Relaxed structures from a DFT study of a free-standing (101) film of 6 cation layers cut from rutile (P42/mnm) SnO2; with 3 HF taken up on each face per 27 Å² cell

They can include metastable forms, forms that only their symmetry keeps from distorting, and reference structures, such as a clean host or a free molecule. Many lattices were held, and may come from another functional. Learned potentials proposed many of the starting structures, and made any amorphous part.

A film (6 F, 6 H, 24 O and 12 Sn atoms), relaxed in r2SCAN+rVV10:
48
Lattice="4.7479 0 0 0 5.7259 0 0 0 33.7" pbc="T T F"
F 2.772 3.932 7.005
H 1.941 3.626 7.352
F 0.919 3.289 8.473
H 3.219 4.355 8.453
F 1.236 0.454 8.593
H 4.463 1.114 8.888
O 3.777 1.604 9.405
O 3.373 4.506 9.427
Sn 2.337 0.353 10.209
Sn 0.02 3.219 10.213
O 1.453 2.023 11.026
O 0.945 4.859 11.055
O 3.294 0.487 12.046
O 3.811 3.356 12.039
Sn 2.375 2.143 12.868
Sn 4.739 5.005 12.871
O 0.921 0.938 13.68
O 1.44 3.795 13.687
O 3.299 2.279 14.707
O 3.817 5.141 14.71
Sn 4.746 1.071 15.522
Sn 2.368 3.933 15.522
O 0.922 2.726 16.338
O 1.445 5.59 16.337
O 3.818 1.203 17.362
O 3.297 4.067 17.361
Sn 4.743 2.86 18.177
Sn 2.373 5.722 18.177
O 1.443 1.652 18.989
O 0.926 4.514 18.992
O 3.296 0.13 20.019
O 3.815 2.999 20.012
Sn 2.366 1.788 20.828
Sn 0.002 4.651 20.831
O 0.922 0.581 21.653
O 1.438 3.437 21.66
O 3.32 1.935 22.644
O 3.828 4.77 22.673
Sn 4.713 0.715 23.491
Sn 2.396 3.574 23.486
O 1.002 2.287 24.273
O 1.404 5.189 24.294
H 2.091 5.678 24.812
F 3.613 0.61 25.108
H 0.848 2.44 25.246
F 3.296 3.502 25.225
H 4.325 3.184 26.348
F 0.41 2.88 26.695

A film (6 F, 6 H, 24 O and 12 Sn atoms), relaxed in r2SCAN+rVV10:
48
Lattice="4.7479 0 0 0 5.7259 0 0 0 33.7" pbc="T T F"
F 2.795 3.903 7.005
H 1.962 3.602 7.351
F 0.926 3.3 8.474
H 3.226 4.36 8.452
F 1.241 0.467 8.589
H 4.466 1.125 8.884
O 3.78 1.614 9.403
O 3.38 4.517 9.424
Sn 2.341 0.362 10.207
Sn 0.025 3.228 10.212
O 1.456 2.031 11.026
O 0.95 4.867 11.055
O 3.3 0.497 12.043
O 3.813 3.366 12.037
Sn 2.378 2.151 12.867
Sn 4.742 5.013 12.87
O 0.926 0.944 13.681
O 1.441 3.801 13.686
O 3.304 2.287 14.706
O 3.817 5.15 14.708
Sn 0.001 1.077 15.523
Sn 2.37 3.94 15.521
O 0.927 2.731 16.339
O 1.443 5.593 16.34
O 3.816 1.212 17.36
O 3.302 4.074 17.358
Sn 4.743 2.867 18.176
Sn 2.376 5.724 18.179
O 1.437 1.651 18.989
O 0.934 4.512 19
O 3.308 0.141 20.014
O 3.81 3.007 20.009
Sn 2.36 1.794 20.82
Sn 0.002 4.649 20.841
O 0.944 0.564 21.663
O 1.434 3.432 21.679
O 3.342 1.942 22.613
O 3.798 4.807 22.668
Sn 4.705 0.749 23.471
Sn 2.431 3.549 23.502
F 1.397 5.166 24.199
O 1.012 2.28 24.262
F 3.845 0.518 25.199
F 3.317 3.435 25.196
H 1.217 2.026 25.252
H 2.487 1.043 26.294
O 1.62 1.407 26.549
H 1.047 0.646 26.695

A film (6 F, 6 H, 24 O and 12 Sn atoms), relaxed in r2SCAN+rVV10:
48
Lattice="4.7479 0 0 0 5.7259 0 0 0 33.7" pbc="T T F"
H 3.423 0.425 7
O 3.993 5.387 7.149
H 0.113 0.023 7.405
H 3.587 4.771 8.448
F 1.467 0.556 8.501
F 0.94 3.365 8.504
O 3.382 4.518 9.438
F 3.768 1.632 9.502
Sn 2.327 0.324 10.229
Sn 0.054 3.25 10.197
O 1.421 1.993 11.031
O 0.964 4.858 11.086
O 3.314 0.51 12.037
O 3.805 3.368 12.02
Sn 2.372 2.152 12.859
Sn 4.73 5.006 12.88
O 0.931 0.933 13.685
O 1.432 3.793 13.692
O 3.306 2.291 14.699
O 3.807 5.151 14.711
Sn 0 1.079 15.519
Sn 2.366 3.935 15.526
O 0.927 2.726 16.346
O 1.438 5.59 16.34
O 3.811 1.213 17.356
O 3.3 4.074 17.362
Sn 2.372 0.004 18.176
Sn 4.739 2.859 18.183
O 1.433 1.648 19.003
O 0.932 4.513 18.991
O 3.307 0.145 20.01
O 3.808 3.005 20.017
Sn 2.367 1.786 20.843
Sn 0.009 4.658 20.822
O 0.934 0.571 21.682
O 1.425 3.428 21.665
O 3.775 4.807 22.616
O 3.318 1.946 22.671
Sn 4.686 0.689 23.505
Sn 2.412 3.614 23.473
F 0.971 2.307 24.199
O 1.358 5.146 24.265
F 3.801 0.574 25.199
F 3.272 3.383 25.201
H 1.152 4.893 25.254
H 4.629 3.912 26.297
O 0.748 4.274 26.552
H 1.319 3.511 26.7
